Relaxed structures from a DFT study of Ta at the coincidence interface of Mo(110) with TiN(001)

They can include metastable forms and reference structures, such as a clean host or a free molecule. Learned potentials proposed many of the starting structures, and made any amorphous part.

A periodic cell (Mo69N40TaTi40), relaxed in r2SCAN with the first 32 atoms held:
150
Lattice="8.1857 0 0 1.819 10.29 0 0 0 22.2019" pbc="T T T"
N 4.09 0.006 18.455
N 6.087 2.063 18.514
N 3.911 8.24 18.514
N 8.182 0.006 18.633
Ti 6.169 0.065 18.627
Ti 4.034 2.012 18.583
Ti 6.021 4.099 18.626
Ti 3.978 6.204 18.626
Ti 5.964 8.291 18.583
Ti 3.829 10.238 18.627
N 2.019 2.012 18.674
Ti 8.172 2.114 18.725
N 4.009 4.093 18.707
N 8.087 4.115 18.713
Ti 1.993 4.153 18.685
N 1.911 6.188 18.713
N 5.989 6.21 18.707
Ti 8.005 6.15 18.685
Ti 1.826 8.189 18.725
N 7.979 8.291 18.674
Mo 4.085 3.926 20.912
Mo 5.914 6.377 20.912
Mo 2.296 1.406 21.02
Mo 7.702 8.897 21.02
Mo 7.676 1.219 21.227
Mo 5.025 1.287 21.184
Mo 6.89 3.856 21.203
Mo 3.109 6.447 21.203
Mo 4.973 9.016 21.184
Mo 2.322 9.084 21.227
Mo 1.296 3.853 21.275
Mo 8.702 6.45 21.275
Mo 4.089 0.008 1.068
Mo 3.177 2.607 1.114
Mo 5.88 2.583 1.099
Mo 5 5.153 1.098
Mo 4.116 7.724 1.1
Mo 6.82 7.7 1.115
Mo 1.368 0.05 1.161
Mo 0.458 2.556 1.174
Mo 2.302 5.146 1.152
Mo 7.696 5.161 1.154
Mo 9.54 7.752 1.174
Mo 8.627 10.258 1.16
Mo 2.285 1.292 3.355
Mo 4.994 1.298 3.357
Mo 7.716 1.297 3.375
Mo 1.362 3.864 3.367
Mo 4.098 3.868 3.357
Mo 6.811 3.869 3.361
Mo 3.188 6.44 3.359
Mo 5.899 6.444 3.356
Mo 8.635 6.444 3.366
Mo 2.28 9.013 3.372
Mo 5.001 9.012 3.357
Mo 7.709 9.018 3.357
Mo 1.366 0.013 5.595
Mo 4.084 0.015 5.569
Mo 6.809 0.011 5.593
Mo 0.46 2.578 5.576
Mo 3.187 2.586 5.598
Mo 5.9 2.579 5.578
Mo 7.717 5.148 5.567
Mo 2.28 5.157 5.578
Mo 4.999 5.151 5.592
Mo 4.095 7.733 5.572
Mo 6.805 7.726 5.601
Mo 9.538 7.737 5.573
Mo 2.289 1.3 7.796
Mo 5.028 1.344 7.847
Mo 7.733 1.277 7.809
Mo 1.349 3.823 7.803
Mo 4.091 3.893 7.828
Mo 6.884 3.874 7.783
Mo 3.142 6.432 7.773
Mo 5.881 6.416 7.825
Ta 8.647 6.474 7.826
Mo 2.267 9.041 7.811
Mo 7.694 9.043 7.791
Mo 4.966 8.977 7.855
Mo 6.401 0.155 9.973
Mo 3.736 2.03 10.038
Mo 8.361 2.437 10.003
Mo 1.654 7.887 10.005
Mo 6.285 8.254 10.026
Mo 3.61 10.162 9.971
Mo 5.712 4.01 10.077
Mo 2.208 4.506 10.083
Mo 7.756 5.758 10.14
Mo 4.273 6.264 10.089
Ti 4.092 0.003 12.056
Ti 8.185 0.003 12.1
Ti 1.997 2.082 12.128
Ti 6.09 2.055 12.132
Ti 3.913 8.244 12.127
Ti 8.005 8.217 12.131
N 2.031 0.001 12.171
N 6.153 0.007 12.173
N 4.028 2.048 12.207
N 8.149 2.072 12.192
Ti 3.994 4.13 12.209
Ti 8.098 4.11 12.2
Ti 1.899 6.186 12.196
Ti 6.006 6.164 12.21
N 1.853 8.226 12.2
N 5.974 8.249 12.202
N 1.96 4.139 12.267
N 6.035 4.093 12.261
N 3.963 6.202 12.255
N 8.044 6.162 12.284
N 4.091 0.004 14.245
Ti 2.039 0 14.275
Ti 6.143 0.01 14.278
N 8.184 0.005 14.284
Ti 4.039 2.048 14.297
N 1.996 2.062 14.316
N 6.093 2.058 14.286
Ti 8.143 2.062 14.299
Ti 3.96 6.192 14.344
Ti 1.858 8.237 14.302
N 3.909 8.241 14.284
N 8.004 8.238 14.316
Ti 5.961 8.251 14.299
Ti 1.96 4.126 14.364
N 3.998 4.12 14.357
Ti 6.038 4.105 14.351
N 8.091 4.12 14.359
N 1.909 6.179 14.356
N 6.001 6.179 14.359
Ti 8.039 6.174 14.358
N 2.04 0.007 16.445
Ti 4.089 0.006 16.44
N 6.14 0.005 16.445
Ti 8.184 0.005 16.486
Ti 1.987 2.054 16.51
N 4.043 2.06 16.451
Ti 6.102 2.052 16.458
N 8.141 2.058 16.484
N 1.95 4.119 16.531
Ti 3.993 4.115 16.531
N 6.048 4.121 16.5
Ti 8.1 4.11 16.512
Ti 1.899 6.191 16.512
N 3.951 6.18 16.496
Ti 6.007 6.187 16.534
N 8.049 6.183 16.53
N 1.858 8.244 16.487
Ti 3.897 8.248 16.457
N 5.956 8.241 16.451
Ti 8.012 8.248 16.511

A slab (Mo69N40TaTi40), relaxed in r2SCAN with the first 32 atoms held:
150
Lattice="8.1857 0 0 1.819 10.29 0 0 0 33.25" pbc="T T F"
N 4.089 0.005 12.863
N 6.086 2.062 12.922
N 3.911 8.238 12.922
N 8.182 0.005 13.041
Ti 6.168 0.064 13.035
Ti 4.034 2.011 12.991
Ti 6.02 4.098 13.034
Ti 3.977 6.202 13.034
Ti 5.963 8.289 12.991
Ti 3.829 10.236 13.035
N 2.019 2.01 13.082
Ti 8.172 2.113 13.133
N 4.009 4.092 13.115
N 8.086 4.113 13.121
Ti 1.993 4.152 13.093
Ti 8.005 6.148 13.093
N 1.911 6.187 13.121
N 5.988 6.208 13.115
Ti 1.825 8.187 13.133
N 7.979 8.29 13.082
Mo 4.084 3.924 15.32
Mo 5.913 6.376 15.32
Mo 2.296 1.404 15.428
Mo 7.701 8.896 15.428
Mo 7.676 1.217 15.636
Mo 5.024 1.285 15.592
Mo 6.889 3.854 15.612
Mo 3.108 6.446 15.612
Mo 4.973 9.015 15.592
Mo 2.321 9.083 15.636
Mo 1.295 3.851 15.683
Mo 8.702 6.449 15.683
N 2.042 0.005 6.499
N 6.136 0.005 6.499
N 4.043 2.067 6.505
N 8.138 2.067 6.509
N 1.952 4.123 6.532
N 6.045 4.124 6.524
N 3.952 6.176 6.524
N 8.045 6.177 6.532
N 1.859 8.233 6.509
N 5.954 8.233 6.505
Ti 4.089 0.005 6.67
Ti 8.182 0.005 6.69
Ti 1.997 2.068 6.703
Ti 6.091 2.069 6.685
Ti 3.998 4.124 6.713
Ti 8.091 4.125 6.714
Ti 1.906 6.175 6.714
Ti 5.999 6.175 6.712
Ti 3.906 8.23 6.685
Ti 8 8.232 6.703
Ti 2.038 0.005 8.714
N 4.089 0.005 8.677
Ti 6.14 0.005 8.714
N 8.182 0.005 8.716
N 1.997 2.065 8.735
Ti 4.042 2.066 8.722
N 6.092 2.065 8.701
Ti 8.14 2.064 8.722
Ti 1.952 4.121 8.746
Ti 6.044 4.125 8.739
N 8.092 4.122 8.747
N 1.906 6.178 8.746
Ti 3.953 6.175 8.74
Ti 8.045 6.179 8.747
Ti 1.857 8.236 8.722
N 3.905 8.235 8.701
Ti 5.955 8.234 8.722
N 8.001 8.235 8.735
N 3.998 4.122 8.752
N 6 6.178 8.752
Ti 4.089 0.005 10.83
Ti 6.102 2.06 10.844
Ti 3.895 8.24 10.843
N 2.038 0.005 10.872
N 6.14 0.005 10.872
Ti 8.182 0.005 10.861
Ti 1.989 2.057 10.879
N 4.042 2.064 10.872
N 8.141 2.062 10.904
N 1.95 4.12 10.932
Ti 3.994 4.117 10.908
N 6.047 4.125 10.903
Ti 8.098 4.113 10.885
Ti 1.9 6.187 10.885
N 3.951 6.176 10.903
Ti 6.003 6.183 10.91
N 8.047 6.18 10.932
N 1.856 8.238 10.904
N 5.956 8.236 10.872
Ti 8.008 8.243 10.879
Mo 4.089 0.004 17.677
Mo 3.176 2.599 17.727
Mo 5.879 2.579 17.714
Mo 5 5.147 17.714
Mo 4.117 7.719 17.709
Mo 6.82 7.702 17.731
Mo 1.369 0.045 17.782
Mo 0.456 2.551 17.791
Mo 2.303 5.141 17.765
Mo 7.695 5.157 17.766
Mo 9.539 7.75 17.787
Mo 8.63 10.255 17.778
Mo 2.292 1.282 19.973
Mo 4.994 1.294 19.977
Mo 7.709 1.287 19.984
Mo 1.359 3.854 19.978
Mo 4.098 3.861 19.971
Mo 6.812 3.86 19.977
Mo 3.182 6.436 19.972
Mo 5.896 6.44 19.97
Mo 8.639 6.44 19.975
Mo 2.289 9.012 19.99
Mo 5.007 9.009 19.983
Mo 7.705 9.017 19.975
Mo 1.353 0.007 22.202
Mo 6.808 0.007 22.226
Mo 0.465 2.579 22.192
Mo 3.189 2.572 22.228
Mo 5.89 2.562 22.205
Mo 7.723 5.143 22.181
Mo 2.276 5.161 22.186
Mo 4.998 5.15 22.194
Mo 4.108 7.737 22.209
Mo 6.824 7.709 22.203
Mo 9.541 7.72 22.196
Mo 5.898 10.289 22.245
Mo 7.722 1.3 24.419
Mo 1.335 3.862 24.418
Mo 4.091 3.893 24.447
Mo 6.82 3.866 24.374
Mo 3.17 6.426 24.385
Mo 5.896 6.447 24.427
Mo 8.659 6.427 24.418
Mo 2.307 8.984 24.431
Mo 7.732 8.992 24.441
Mo 2.256 1.284 24.454
Mo 5.016 9.002 24.452
Ta 4.994 1.318 24.628
Mo 8.563 2.588 26.541
Mo 7.643 5.176 26.549
Mo 1.385 7.663 26.523
Mo 6.935 7.694 26.501
Mo 1.136 0.12 26.61
Mo 2.986 2.576 26.552
Mo 2.291 5.069 26.578
Mo 8.816 10.154 26.602
Mo 4.581 6.222 26.738
Mo 5.386 3.947 26.757

A slab (Mo69N40TaTi40), relaxed in r2SCAN with the first 32 atoms held:
150
Lattice="8.1857 0 0 1.819 10.29 0 0 0 33.25" pbc="T T F"
N 4.089 0.005 12.863
N 6.086 2.062 12.922
N 3.911 8.238 12.922
N 8.182 0.005 13.041
Ti 6.168 0.064 13.035
Ti 4.034 2.011 12.991
Ti 6.02 4.098 13.034
Ti 3.977 6.202 13.034
Ti 5.963 8.289 12.991
Ti 3.829 10.236 13.035
N 2.019 2.01 13.082
Ti 8.172 2.113 13.133
N 4.009 4.092 13.115
N 8.086 4.113 13.121
Ti 1.993 4.152 13.093
Ti 8.005 6.148 13.093
N 1.911 6.187 13.121
N 5.988 6.208 13.115
Ti 1.825 8.187 13.133
N 7.979 8.29 13.082
Mo 4.084 3.924 15.32
Mo 5.913 6.376 15.32
Mo 2.296 1.404 15.428
Mo 7.701 8.896 15.428
Mo 7.676 1.217 15.636
Mo 5.024 1.285 15.592
Mo 6.889 3.854 15.612
Mo 3.108 6.446 15.612
Mo 4.973 9.015 15.592
Mo 2.321 9.083 15.636
Mo 1.295 3.851 15.683
Mo 8.702 6.449 15.683
N 2.042 0.005 6.499
N 6.135 0.005 6.499
N 4.043 2.067 6.506
N 8.137 2.067 6.51
N 1.952 4.123 6.532
N 6.044 4.124 6.524
N 3.952 6.176 6.524
N 8.045 6.177 6.532
N 1.859 8.233 6.51
N 5.953 8.233 6.505
Ti 4.089 0.005 6.669
Ti 8.181 0.005 6.69
Ti 1.997 2.068 6.703
Ti 6.09 2.07 6.686
Ti 3.998 4.125 6.713
Ti 8.09 4.125 6.715
Ti 1.906 6.175 6.715
Ti 5.999 6.175 6.713
Ti 3.906 8.231 6.686
Ti 7.999 8.232 6.703
Ti 2.038 0.005 8.713
N 4.089 0.005 8.677
Ti 6.139 0.005 8.713
N 8.181 0.005 8.716
N 1.996 2.065 8.736
Ti 4.041 2.066 8.723
N 6.091 2.065 8.701
Ti 8.14 2.064 8.722
Ti 1.952 4.121 8.746
Ti 6.044 4.125 8.739
N 8.091 4.122 8.747
N 1.905 6.178 8.747
Ti 3.953 6.175 8.739
Ti 8.044 6.179 8.746
Ti 1.857 8.236 8.722
N 3.905 8.235 8.701
Ti 5.955 8.234 8.722
N 8 8.235 8.735
N 3.997 4.122 8.752
N 5.999 6.178 8.752
Ti 4.089 0.005 10.831
Ti 6.102 2.06 10.843
Ti 3.895 8.24 10.843
N 2.038 0.005 10.872
N 6.14 0.005 10.872
Ti 8.182 0.005 10.862
Ti 1.989 2.057 10.88
N 4.041 2.064 10.872
N 8.141 2.062 10.905
N 1.95 4.12 10.932
Ti 3.994 4.117 10.909
N 6.046 4.125 10.903
Ti 8.098 4.114 10.886
Ti 1.899 6.186 10.885
N 3.95 6.176 10.903
Ti 6.003 6.183 10.908
N 8.046 6.18 10.932
N 1.856 8.238 10.904
N 5.955 8.236 10.872
Ti 8.008 8.243 10.879
Mo 4.088 0.004 17.675
Mo 3.176 2.602 17.731
Mo 5.88 2.581 17.711
Mo 4.999 5.149 17.712
Mo 4.116 7.718 17.714
Mo 6.819 7.697 17.727
Mo 1.365 0.045 17.775
Mo 0.459 2.551 17.787
Mo 2.302 5.141 17.77
Mo 7.697 5.155 17.77
Mo 9.537 7.747 17.789
Mo 8.63 10.255 17.779
Mo 2.291 1.286 19.976
Mo 4.994 1.291 19.982
Mo 7.708 1.291 19.988
Mo 1.354 3.862 19.987
Mo 4.104 3.854 19.974
Mo 6.816 3.86 19.976
Mo 3.181 6.43 19.966
Mo 5.9 6.435 19.97
Mo 8.639 6.438 19.975
Mo 2.286 9.004 19.984
Mo 4.997 9.006 19.97
Mo 7.703 9.013 19.972
Mo 1.361 0.009 22.209
Mo 4.098 0.016 22.233
Mo 6.83 0 22.205
Mo 3.167 2.578 22.205
Mo 5.893 2.559 22.235
Mo 8.637 2.567 22.213
Mo 2.272 5.144 22.192
Mo 4.986 5.133 22.192
Mo 7.713 5.13 22.204
Mo 4.099 7.736 22.201
Mo 6.828 7.733 22.192
Mo 9.543 7.721 22.193
Mo 2.284 1.274 24.447
Mo 4.997 1.287 24.419
Mo 7.709 1.297 24.448
Mo 1.343 3.861 24.416
Mo 3.16 6.432 24.437
Ta 5.906 6.431 24.428
Mo 8.654 6.431 24.438
Mo 2.285 9 24.414
Mo 4.098 3.844 24.457
Mo 6.809 3.833 24.47
Mo 5.005 9.032 24.469
Mo 7.713 9.018 24.457
Mo 7.741 5.224 26.524
Mo 4.072 7.637 26.525
Mo 1.251 0.017 26.578
Mo 0.56 2.555 26.581
Mo 2.962 2.702 26.6
Mo 2.304 5.1 26.589
Mo 4.96 5.166 26.568
Mo 6.851 7.698 26.566
Mo 9.509 7.763 26.588
Mo 8.852 10.161 26.597

A slab (Mo69N40TaTi40), relaxed in r2SCAN with the first 32 atoms held:
150
Lattice="8.1857 0 0 1.819 10.29 0 0 0 33.25" pbc="T T F"
N 4.089 0.005 12.863
N 6.086 2.062 12.922
N 3.911 8.238 12.922
N 8.182 0.005 13.041
Ti 6.168 0.064 13.035
Ti 4.034 2.011 12.991
Ti 6.02 4.098 13.034
Ti 3.977 6.202 13.034
Ti 5.963 8.289 12.991
Ti 3.829 10.236 13.035
N 2.019 2.01 13.082
Ti 8.172 2.113 13.133
N 4.009 4.092 13.115
N 8.086 4.113 13.121
Ti 1.993 4.152 13.093
Ti 8.005 6.148 13.093
N 1.911 6.187 13.121
N 5.988 6.208 13.115
Ti 1.825 8.187 13.133
N 7.979 8.29 13.082
Mo 4.084 3.924 15.32
Mo 5.913 6.376 15.32
Mo 2.296 1.404 15.428
Mo 7.701 8.896 15.428
Mo 7.676 1.217 15.636
Mo 5.024 1.285 15.592
Mo 6.889 3.854 15.612
Mo 3.108 6.446 15.612
Mo 4.973 9.015 15.592
Mo 2.321 9.083 15.636
Mo 1.295 3.851 15.683
Mo 8.702 6.449 15.683
N 2.042 0.005 6.499
N 6.136 0.005 6.499
N 4.043 2.067 6.505
N 8.138 2.067 6.509
N 1.952 4.123 6.532
N 6.045 4.124 6.524
N 3.952 6.176 6.524
N 8.045 6.177 6.532
N 1.859 8.233 6.509
N 5.954 8.233 6.505
Ti 4.089 0.005 6.67
Ti 8.182 0.005 6.69
Ti 1.997 2.068 6.703
Ti 6.091 2.07 6.686
Ti 3.998 4.125 6.713
Ti 8.091 4.125 6.714
Ti 1.906 6.175 6.714
Ti 5.999 6.176 6.713
Ti 3.906 8.23 6.685
Ti 8 8.232 6.703
Ti 2.038 0.005 8.713
N 4.089 0.005 8.677
Ti 6.14 0.005 8.714
N 8.182 0.005 8.716
N 1.997 2.065 8.735
Ti 4.042 2.066 8.722
N 6.092 2.065 8.701
Ti 8.14 2.064 8.722
Ti 1.952 4.121 8.746
Ti 6.044 4.125 8.739
N 8.092 4.122 8.747
N 1.906 6.178 8.747
Ti 3.953 6.175 8.739
Ti 8.045 6.179 8.746
Ti 1.857 8.236 8.722
N 3.905 8.235 8.701
Ti 5.955 8.234 8.722
N 8.001 8.235 8.735
N 3.998 4.122 8.752
N 6 6.178 8.752
Ti 4.089 0.005 10.83
Ti 6.102 2.06 10.843
Ti 3.895 8.24 10.843
N 2.038 0.005 10.872
N 6.14 0.005 10.872
Ti 8.182 0.005 10.861
Ti 1.989 2.057 10.879
N 4.042 2.064 10.872
N 8.141 2.062 10.904
N 1.951 4.12 10.932
Ti 3.994 4.117 10.908
N 6.047 4.125 10.903
Ti 8.098 4.113 10.885
Ti 1.9 6.187 10.885
N 3.951 6.176 10.903
Ti 6.003 6.183 10.909
N 8.047 6.18 10.932
N 1.856 8.238 10.904
N 5.956 8.236 10.872
Ti 8.008 8.243 10.879
Mo 4.091 0.005 17.677
Mo 3.178 2.599 17.726
Mo 5.881 2.579 17.712
Mo 5.001 5.149 17.709
Mo 4.121 7.721 17.712
Mo 6.822 7.701 17.728
Mo 1.369 0.044 17.779
Mo 0.461 2.551 17.788
Mo 2.306 5.144 17.767
Mo 7.695 5.157 17.768
Mo 9.539 7.749 17.789
Mo 8.632 10.255 17.779
Mo 2.296 1.281 19.975
Mo 4.996 1.293 19.977
Mo 7.71 1.288 19.986
Mo 1.36 3.857 19.975
Mo 4.106 3.861 19.97
Mo 6.821 3.865 19.974
Mo 3.185 6.434 19.973
Mo 5.901 6.442 19.975
Mo 8.646 6.443 19.975
Mo 2.294 9.008 19.988
Mo 5.005 9.007 19.979
Mo 7.707 9.018 19.978
Mo 1.36 0.012 22.208
Mo 6.832 0.006 22.205
Mo 0.468 2.58 22.199
Mo 3.178 2.588 22.206
Mo 5.89 2.559 22.207
Mo 7.725 5.139 22.186
Mo 2.285 5.163 22.183
Mo 5.002 5.151 22.195
Mo 4.119 7.742 22.215
Mo 6.822 7.709 22.204
Mo 9.543 7.721 22.2
Mo 4.091 0.005 22.252
Mo 2.288 1.273 24.44
Mo 7.701 1.318 24.438
Mo 1.345 3.866 24.423
Mo 4.108 3.855 24.424
Mo 6.834 3.877 24.377
Mo 3.177 6.419 24.395
Mo 8.668 6.417 24.424
Mo 2.324 8.99 24.437
Mo 4.989 1.357 24.475
Mo 5.895 6.439 24.458
Mo 4.981 8.982 24.475
Ta 7.728 9.025 24.468
Mo 3.075 2.554 26.494
Mo 8.605 2.617 26.509
Mo 1.392 7.683 26.545
Mo 1.201 0.112 26.585
Mo 2.356 5.074 26.568
Mo 7.686 5.205 26.58
Mo 7.008 7.653 26.6
Mo 8.887 10.198 26.632
Mo 5.427 3.978 26.74
Mo 4.609 6.244 26.764

A slab (Mo69N40TaTi40), relaxed in r2SCAN with the first 32 atoms held:
150
Lattice="8.1857 0 0 1.819 10.29 0 0 0 33.25" pbc="T T F"
N 4.089 0.005 12.863
N 6.086 2.062 12.922
N 3.911 8.238 12.922
N 8.182 0.005 13.041
Ti 6.168 0.064 13.035
Ti 4.034 2.011 12.991
Ti 6.02 4.098 13.034
Ti 3.977 6.202 13.034
Ti 5.963 8.289 12.991
Ti 3.829 10.236 13.035
N 2.019 2.01 13.082
Ti 8.172 2.113 13.133
N 4.009 4.092 13.115
N 8.086 4.113 13.121
Ti 1.993 4.152 13.093
Ti 8.005 6.148 13.093
N 1.911 6.187 13.121
N 5.988 6.208 13.115
Ti 1.825 8.187 13.133
N 7.979 8.29 13.082
Mo 4.084 3.924 15.32
Mo 5.913 6.376 15.32
Mo 2.296 1.404 15.428
Mo 7.701 8.896 15.428
Mo 7.676 1.217 15.636
Mo 5.024 1.285 15.592
Mo 6.889 3.854 15.612
Mo 3.108 6.446 15.612
Mo 4.973 9.015 15.592
Mo 2.321 9.083 15.636
Mo 1.295 3.851 15.683
Mo 8.702 6.449 15.683
N 2.042 0.005 6.499
N 6.136 0.005 6.499
N 4.043 2.067 6.505
N 8.138 2.067 6.509
N 1.952 4.123 6.532
N 6.045 4.124 6.524
N 3.952 6.176 6.524
N 8.045 6.177 6.532
N 1.859 8.233 6.509
N 5.954 8.233 6.505
Ti 4.089 0.005 6.67
Ti 8.182 0.005 6.69
Ti 1.997 2.068 6.703
Ti 6.091 2.07 6.686
Ti 3.998 4.125 6.713
Ti 8.091 4.125 6.714
Ti 1.906 6.175 6.714
Ti 5.999 6.176 6.713
Ti 3.906 8.231 6.685
Ti 8 8.232 6.703
Ti 2.038 0.005 8.714
N 4.089 0.005 8.677
Ti 6.14 0.005 8.714
N 8.182 0.005 8.716
N 1.997 2.065 8.735
Ti 4.042 2.066 8.722
N 6.092 2.065 8.701
Ti 8.14 2.064 8.722
Ti 1.952 4.121 8.746
Ti 6.044 4.125 8.739
N 8.092 4.122 8.747
N 1.906 6.178 8.747
Ti 3.953 6.175 8.739
Ti 8.045 6.179 8.746
Ti 1.857 8.236 8.722
N 3.905 8.235 8.701
Ti 5.955 8.234 8.722
N 8.001 8.235 8.735
N 3.998 4.122 8.752
N 6 6.178 8.752
Ti 4.089 0.005 10.83
Ti 6.102 2.06 10.843
Ti 3.895 8.24 10.843
N 2.038 0.005 10.872
N 6.14 0.005 10.872
Ti 8.182 0.005 10.861
Ti 1.989 2.057 10.879
N 4.042 2.064 10.872
N 8.141 2.062 10.905
N 1.951 4.12 10.932
Ti 3.994 4.117 10.908
N 6.047 4.125 10.903
Ti 8.098 4.114 10.885
Ti 1.9 6.187 10.885
N 3.951 6.176 10.903
Ti 6.003 6.183 10.909
N 8.047 6.18 10.932
N 1.856 8.238 10.904
N 5.956 8.236 10.872
Ti 8.008 8.243 10.879
Mo 4.09 0.006 17.675
Mo 3.175 2.6 17.727
Mo 5.88 2.58 17.711
Mo 4.997 5.15 17.708
Mo 4.118 7.721 17.712
Mo 6.82 7.701 17.727
Mo 1.367 0.045 17.778
Mo 0.459 2.551 17.786
Mo 2.304 5.144 17.767
Mo 7.694 5.157 17.767
Mo 9.538 7.75 17.789
Mo 8.631 10.255 17.778
Mo 2.295 1.282 19.974
Mo 4.992 1.293 19.976
Mo 7.707 1.29 19.986
Mo 1.356 3.859 19.977
Mo 4.103 3.862 19.969
Mo 6.816 3.864 19.969
Mo 3.18 6.436 19.973
Mo 5.898 6.442 19.973
Mo 8.639 6.443 19.977
Mo 2.289 9.011 19.99
Mo 5.001 9.007 19.981
Mo 7.702 9.02 19.978
Mo 1.348 0.009 22.215
Mo 6.816 0.003 22.209
Mo 0.461 2.579 22.194
Mo 3.175 2.58 22.209
Mo 5.886 2.56 22.206
Mo 7.722 5.145 22.189
Mo 2.283 5.162 22.181
Mo 5 5.151 22.189
Mo 4.115 7.743 22.21
Mo 6.822 7.717 22.212
Mo 9.536 7.724 22.196
Mo 4.086 0.002 22.257
Mo 2.278 1.277 24.447
Mo 7.683 1.318 24.426
Mo 1.34 3.856 24.416
Mo 4.11 3.86 24.429
Mo 6.823 3.873 24.372
Mo 3.173 6.428 24.384
Mo 5.896 6.446 24.433
Mo 8.662 6.423 24.41
Mo 2.309 8.999 24.416
Mo 4.989 1.325 24.48
Mo 5.005 8.99 24.47
Mo 7.729 9.017 24.461
Mo 3.075 2.539 26.49
Mo 8.601 2.63 26.517
Mo 6.917 7.723 26.511
Mo 1.105 0.16 26.612
Mo 2.345 5.044 26.578
Mo 7.674 5.248 26.57
Ta 1.462 7.65 26.594
Mo 8.766 10.231 26.554
Mo 5.452 3.975 26.739
Mo 4.582 6.235 26.75

A slab (Mo70N40TaTi40), relaxed in r2SCAN with the first 32 atoms held:
151
Lattice="8.1857 0 0 1.819 10.29 0 0 0 33.25" pbc="T T F"
N 4.089 0.005 12.863
N 6.086 2.062 12.922
N 3.911 8.238 12.922
N 8.182 0.005 13.041
Ti 6.168 0.064 13.035
Ti 4.034 2.011 12.991
Ti 6.02 4.098 13.034
Ti 3.977 6.202 13.034
Ti 5.963 8.289 12.991
Ti 3.829 10.236 13.035
N 2.019 2.01 13.082
Ti 8.172 2.113 13.133
N 4.009 4.092 13.115
N 8.086 4.113 13.121
Ti 1.993 4.152 13.093
Ti 8.005 6.148 13.093
N 1.911 6.187 13.121
N 5.988 6.208 13.115
Ti 1.825 8.187 13.133
N 7.979 8.29 13.082
Mo 4.084 3.924 15.32
Mo 5.913 6.376 15.32
Mo 2.296 1.404 15.428
Mo 7.701 8.896 15.428
Mo 7.676 1.217 15.636
Mo 5.024 1.285 15.592
Mo 6.889 3.854 15.612
Mo 3.108 6.446 15.612
Mo 4.973 9.015 15.592
Mo 2.321 9.083 15.636
Mo 1.295 3.851 15.683
Mo 8.702 6.449 15.683
Ta 5.969 8.209 4.697
N 2.022 0.03 6.537
N 6.148 0.022 6.527
N 4.042 2.076 6.499
N 8.137 2.066 6.518
N 1.953 4.121 6.541
N 6.048 4.112 6.515
N 1.861 8.231 6.492
Ti 4.08 0.055 6.57
Ti 6.009 6.128 6.587
N 3.94 6.157 6.556
N 8.066 6.151 6.577
Ti 3.861 8.236 6.579
N 5.955 8.234 6.633
Ti 8.045 8.221 6.583
Ti 8.18 0.018 6.696
Ti 1.99 2.072 6.71
Ti 6.098 2.07 6.69
Ti 3.993 4.12 6.716
Ti 8.098 4.116 6.721
Ti 1.909 6.159 6.722
Ti 5.954 8.235 8.611
N 4.089 0.004 8.667
N 8.18 0.004 8.715
N 1.996 2.062 8.736
Ti 4.046 2.06 8.727
N 6.092 2.062 8.703
Ti 8.136 2.063 8.735
Ti 6.04 4.128 8.738
N 8.092 4.124 8.748
N 1.906 6.176 8.745
Ti 3.967 6.187 8.736
N 6.001 6.18 8.737
Ti 1.857 8.235 8.72
N 3.907 8.234 8.689
N 7.998 8.233 8.722
Ti 3.867 10.282 8.716
Ti 7.947 10.283 8.708
Ti 1.956 4.121 8.76
N 3.997 4.125 8.751
Ti 8.032 6.189 8.753
Ti 6.103 2.057 10.839
Ti 5.909 10.288 10.844
N 2.04 0.002 10.874
N 6.139 0.002 10.874
Ti 1.99 2.053 10.874
N 4.043 2.058 10.87
N 8.141 2.061 10.908
N 1.95 4.121 10.934
Ti 3.996 4.118 10.896
N 6.046 4.129 10.898
Ti 8.096 4.116 10.878
Ti 1.9 6.191 10.867
N 3.953 6.176 10.906
Ti 6.003 6.19 10.946
N 8.046 6.181 10.938
N 1.857 8.237 10.893
Ti 3.896 8.242 10.861
N 5.957 8.235 10.853
Ti 8.007 8.241 10.916
Ti 10.001 10.287 10.85
Mo 4.089 0.006 17.676
Mo 3.177 2.601 17.726
Mo 5.88 2.58 17.711
Mo 5 5.151 17.71
Mo 4.119 7.722 17.712
Mo 6.821 7.702 17.727
Mo 1.368 0.046 17.778
Mo 0.46 2.552 17.788
Mo 2.304 5.145 17.766
Mo 7.694 5.158 17.767
Mo 9.538 7.751 17.787
Mo 8.631 10.256 17.778
Mo 2.295 1.283 19.976
Mo 4.995 1.296 19.977
Mo 7.707 1.291 19.985
Mo 1.358 3.858 19.975
Mo 4.102 3.861 19.971
Mo 6.818 3.867 19.972
Mo 3.181 6.437 19.971
Mo 5.896 6.442 19.971
Mo 8.641 6.445 19.974
Mo 2.291 9.012 19.985
Mo 5.004 9.008 19.977
Mo 7.704 9.021 19.976
Mo 1.356 0.012 22.208
Mo 4.09 0.007 22.249
Mo 6.824 0.003 22.208
Mo 0.463 2.579 22.198
Mo 3.176 2.587 22.209
Mo 5.885 2.559 22.209
Mo 7.72 5.141 22.184
Mo 2.279 5.164 22.182
Mo 5 5.152 22.194
Mo 4.115 7.746 22.209
Mo 6.823 7.718 22.209
Mo 9.536 7.725 22.197
Mo 2.283 1.274 24.447
Mo 7.693 1.317 24.428
Mo 1.341 3.87 24.417
Mo 4.106 3.859 24.434
Mo 6.826 3.879 24.383
Mo 3.173 6.428 24.381
Mo 5.892 6.447 24.436
Mo 8.659 6.438 24.417
Mo 2.306 8.99 24.427
Mo 7.716 9.032 24.447
Mo 4.992 1.316 24.471
Mo 5.007 8.99 24.471
Mo 3.043 2.585 26.507
Mo 8.611 2.62 26.514
Mo 1.39 7.691 26.514
Mo 6.955 7.729 26.508
Mo 1.165 0.112 26.577
Mo 2.334 5.096 26.558
Mo 7.666 5.218 26.558
Mo 8.832 10.197 26.578
Mo 5.407 4.026 26.75
Mo 4.59 6.294 26.749
